Relaxed point defects in Sr2ScSbO6 (P21/c)

Each is one defect in a periodic cell, named by the atoms that it adds and removes. Nearby atoms may have rearranged, and its site needn't be the most stable one. Unless it was free, the lattice is the bulk crystal's, which may come from another functional.

One Sr vacancy (O48Sb8Sc8Sr15, net moment 1.8 μB), relaxed in r2SCAN+rVV10:
79
Lattice="-5.6764 5.6711 8.0134 11.3528 0 -16.0268 -5.6949 -5.6711 -8.0126" pbc="T T T"
Sc 2.816 -2.892 -19.991
O 4.451 -4.125 -19.896
Sr 5.625 -2.79 -18.032
O 2.525 -2.704 -17.968
O 4.104 -1.34 -16.208
Sb 2.819 -2.849 -16.037
Sc -0.018 -0.003 -16.025
Sc 5.667 -0.003 -16.027
O 7.028 -1.551 -15.788
O 1.353 -1.532 -15.771
O 1.49 -4.256 -15.746
O 3.121 -2.813 -14.068
Sr -0.02 -2.885 -14.002
Sr 2.81 -0.067 -14.03
Sr 8.5 -0.065 -13.986
O -0.307 0.048 -13.977
O 5.363 0.043 -13.974
O 1.29 -1.464 -12.256
O 7.093 1.34 -12.301
O 1.482 1.275 -12.229
Sc -2.867 -2.796 -11.983
Sc 2.829 -2.835 -12.023
Sb -0.025 0.007 -12.009
Sb 5.689 0.006 -12.022
O -1.413 -1.364 -11.91
O -1.298 -4.195 -11.785
O 4.189 -1.285 -11.838
O 4.379 1.484 -11.802
O 0.333 -0.04 -10.077
O 5.831 -0.047 -10.075
O -3.159 -2.964 -9.957
Sr -0.061 -2.737 -10.017
Sr 2.875 0.068 -10.011
O 2.515 2.828 -9.963
Sr 5.681 2.875 -10.023
O -1.314 1.622 -8.152
O 4.312 1.553 -8.247
O 4.11 4.319 -8.223
O -1.49 -1.44 -8.127
Sc -0.057 0.01 -8.054
Sb -2.86 -2.832 -8.025
Sc -5.642 0.007 -8.038
Sb 2.829 2.831 -8.01
O -4.144 -4.32 -7.789
O -4.345 -1.573 -7.75
O 1.363 -1.533 -7.783
O 1.552 1.34 -7.809
O -2.565 -2.848 -6.061
Sr -2.868 -0.066 -6.055
O 3.122 2.837 -6.059
Sr -5.693 -2.906 -5.996
Sr 2.816 -0.071 -6.006
O -5.995 0.047 -5.964
O -0.315 0.05 -5.955
Sr 0.001 2.754 -6.021
O -4.405 -1.483 -4.253
O 1.251 4.174 -4.271
O -4.206 1.283 -4.219
O 1.477 1.291 -4.221
Sc -2.848 -2.837 -4.01
Sb -5.692 -0.004 -4.013
Sb 0 0 -4.007
O -7.171 -1.291 -3.811
O -1.486 -1.286 -3.796
O -1.282 1.486 -3.753
O -5.38 -0.063 -2.061
O 0.3 -0.061 -2.056
Sr -8.518 0.041 -2.009
Sr -2.823 0.066 -2.003
Sr 0.004 2.93 -2.006
O -3.161 2.836 -1.95
O -1.365 1.553 -0.252
O -7.06 1.525 -0.224
O -1.55 4.318 -0.199
Sb -2.844 2.84 0.001
O -4.125 1.352 0.209
Sr -5.68 2.795 1.988
O -2.545 2.844 1.95
O -4.391 4.192 3.764
